Relaxed structures: Cmcm ScGe2(010) on P-421c Pd4Se(001)

2 cells of ScGe2(010) on 1 of Pd4Se(001), with [10-1] along [100]; the film is strained by −1.6% and −3.9% in the plane and +2.8% along its normal. The learned potential PET-MAD placed the film on the substrate, for up to three pairs of terminations. DFT then relaxed up to 6 Å on each side of the interface, with the rest of the substrate held and the rest of the film rigid, and the same atoms of each slab alone.

The interface (16 Ge, 20 Pd, 8 Sc and 5 Se atoms), relaxed in r2SCAN+rVV10:
49
Lattice="5.255 0 0 0 5.255 0 0 0 43.2" pbc="T T F"
Se 2.626 2.629 7.559
Pd 3.776 0.738 8.58
Pd 1.49 4.529 8.582
Pd 1.197 1.897 9.419
Pd 4.065 3.366 9.415
Se 0 0.002 10.415
Pd 3.296 1.252 11.298
Pd 1.959 4.01 11.3
Pd 0.676 1.411 12.344
Pd 4.578 3.844 12.346
Se 2.627 2.627 13.226
Pd 3.845 0.674 14.106
Pd 1.41 4.581 14.106
Pd 1.218 1.953 15.184
Pd 4.037 3.302 15.184
Se 0.001 5.254 16.044
Pd 3.317 1.223 16.91
Pd 1.939 4.03 16.91
Pd 0.69 1.385 18.034
Pd 4.566 3.872 18.037
Se 2.629 2.626 18.858
Pd 3.932 0.794 19.798
Pd 1.332 4.464 19.794
Pd 1.202 1.69 20.905
Pd 4.066 3.566 20.904
Sc 3.945 1.223 22.344
Sc 1.318 4.038 22.342
Ge 1.323 1.371 23.336
Ge 3.94 3.89 23.335
Ge 0.004 0.002 24.907
Ge 2.632 2.629 24.997
Sc 2.632 0.002 25.719
Sc 0.004 2.63 25.724
Ge 1.318 1.314 27.907
Ge 3.946 3.941 27.907
Ge 3.944 1.317 27.956
Ge 1.317 3.945 27.956
Sc 0.003 0.004 30.16
Sc 2.63 2.632 30.16
Ge 2.63 0.005 30.939
Ge 0.003 2.632 30.939
Ge 3.945 1.318 32.614
Ge 1.317 3.946 32.614
Sc 1.317 1.317 33.344
Sc 3.944 3.944 33.344
Ge 2.628 0.008 35.646
Ge 0.001 2.635 35.646
Ge 0.004 0.004 35.659
Ge 2.632 2.632 35.659

The strained slab of Cmcm ScGe2(010) alone (16 Ge and 8 Sc atoms), relaxed in r2SCAN+rVV10:
24
Lattice="5.255 0 0 0 5.255 0 0 0 25.92" pbc="T T F"
Sc 3.949 1.317 6.545
Sc 1.319 3.942 6.545
Ge 1.322 1.315 6.927
Ge 3.947 3.945 6.928
Ge 0.007 0.003 8.721
Ge 2.634 2.63 8.721
Sc 2.635 0.002 9.452
Sc 0.007 2.63 9.452
Ge 1.322 1.314 11.63
Ge 3.95 3.942 11.63
Ge 3.948 1.318 11.679
Ge 1.321 3.945 11.679
Sc 0.007 0.005 13.884
Sc 2.635 2.633 13.884
Ge 2.634 0.006 14.662
Ge 0.007 2.633 14.662
Ge 3.949 1.319 16.337
Ge 1.321 3.947 16.337
Sc 1.321 1.317 17.067
Sc 3.948 3.945 17.067
Ge 0.009 0.005 19.383
Ge 2.632 0.009 19.369
Ge 0.005 2.636 19.369
Ge 2.636 2.633 19.383

The interface (16 Ge, 20 Pd, 8 Sc and 5 Se atoms), relaxed in r2SCAN+rVV10:
49
Lattice="5.255 0 0 0 5.255 0 0 0 40.96" pbc="T T F"
Se 2.626 2.629 6.62
Pd 3.776 0.738 7.641
Pd 1.49 4.529 7.643
Pd 1.197 1.897 8.48
Pd 4.065 3.366 8.476
Se 0 0.002 9.476
Pd 3.296 1.252 10.359
Pd 1.959 4.01 10.361
Pd 0.676 1.411 11.404
Pd 4.578 3.844 11.407
Se 2.627 2.627 12.287
Pd 3.845 0.674 13.167
Pd 1.41 4.581 13.167
Pd 1.218 1.953 14.245
Pd 4.037 3.302 14.245
Se 0 0.001 15.105
Pd 3.311 1.21 15.981
Pd 1.944 4.048 15.979
Pd 0.659 1.357 17.102
Pd 4.597 3.904 17.103
Se 2.628 2.631 17.84
Pd 3.902 0.799 18.995
Pd 1.357 4.466 18.993
Pd 1.248 1.807 19.875
Pd 4.011 3.458 19.873
Ge 0.002 0.006 21.226
Ge 2.63 0.006 21.222
Ge 0.002 2.635 21.841
Ge 2.629 2.635 21.804
Sc 3.934 1.263 23.816
Sc 1.326 4.008 23.815
Ge 1.31 1.346 24.621
Ge 3.951 3.925 24.621
Ge 0.002 0.009 26.272
Ge 2.629 2.637 26.272
Sc 2.631 0.009 27.051
Sc 0.003 2.636 27.051
Ge 1.317 1.319 29.256
Ge 3.942 1.323 29.305
Ge 3.944 3.947 29.256
Ge 1.315 3.95 29.305
Sc 0 0.005 31.483
Sc 2.627 2.633 31.483
Ge 2.626 0.007 32.272
Ge 5.254 2.635 32.272
Ge 3.939 1.321 34.062
Ge 1.312 3.948 34.062
Sc 1.312 1.321 34.4
Sc 3.94 3.949 34.4

The strained slab of Cmcm ScGe2(010) alone (16 Ge and 8 Sc atoms), relaxed in r2SCAN+rVV10:
24
Lattice="5.255 0 0 0 5.255 0 0 0 25.92" pbc="T T F"
Ge 0.008 0.016 6.495
Ge 2.634 0.016 6.497
Ge 0.007 2.644 6.495
Ge 2.635 2.644 6.491
Sc 3.949 1.331 8.773
Sc 1.321 3.957 8.774
Ge 1.322 1.329 9.58
Ge 3.949 3.958 9.58
Ge 0.007 0.016 11.251
Ge 2.635 2.644 11.251
Sc 2.636 0.016 12.03
Sc 0.009 2.643 12.03
Ge 1.322 1.327 14.235
Ge 3.95 3.954 14.235
Ge 3.948 1.33 14.284
Ge 1.32 3.958 14.284
Sc 0.005 0.012 16.463
Sc 2.632 2.64 16.463
Ge 2.632 0.014 17.251
Ge 0.004 2.642 17.251
Ge 3.944 1.328 19.041
Ge 1.317 3.955 19.041
Sc 1.318 1.329 19.38
Sc 3.945 3.956 19.38

The interface (16 Ge, 20 Pd, 8 Sc and 5 Se atoms), relaxed in r2SCAN+rVV10:
49
Lattice="5.255 0 0 0 5.255 0 0 0 40.96" pbc="T T F"
Pd 1.288 2.043 6.73
Pd 3.991 3.22 6.743
Se 0.007 0.009 7.056
Pd 3.426 1.086 8.243
Pd 1.832 4.169 8.246
Pd 0.707 1.38 9.314
Pd 4.55 3.876 9.325
Se 2.628 2.626 10.115
Pd 3.842 0.697 11.075
Pd 1.421 4.564 11.076
Pd 1.218 1.953 12.114
Pd 4.037 3.302 12.114
Se 0 0 12.994
Pd 3.302 1.218 13.875
Pd 1.953 4.037 13.875
Pd 0.678 1.384 14.948
Pd 4.577 3.869 14.952
Se 2.628 2.627 15.8
Pd 3.839 0.743 16.748
Pd 1.413 4.509 16.749
Pd 1.211 1.873 17.74
Pd 4.031 3.379 17.756
Se 5.254 0 18.713
Pd 3.455 1.493 19.571
Pd 1.774 3.736 19.575
Sc 1.194 1.28 20.948
Sc 4.039 3.946 20.939
Ge 3.865 1.307 21.98
Ge 1.366 3.918 21.983
Ge 5.243 2.613 23.553
Ge 2.617 5.241 23.637
Sc 2.615 2.613 24.327
Sc 5.243 5.24 24.319
Ge 3.93 1.297 26.513
Ge 1.302 3.924 26.513
Ge 1.3 1.3 26.562
Ge 3.928 3.928 26.562
Sc 5.242 2.615 28.767
Sc 2.614 5.243 28.767
Ge 2.614 2.616 29.545
Ge 5.241 5.243 29.545
Ge 1.301 1.302 31.22
Ge 3.928 3.929 31.22
Sc 3.928 1.3 31.95
Sc 1.3 3.927 31.95
Ge 2.612 2.619 34.252
Ge 5.243 2.615 34.265
Ge 2.616 5.243 34.265
Ge 5.24 5.246 34.252
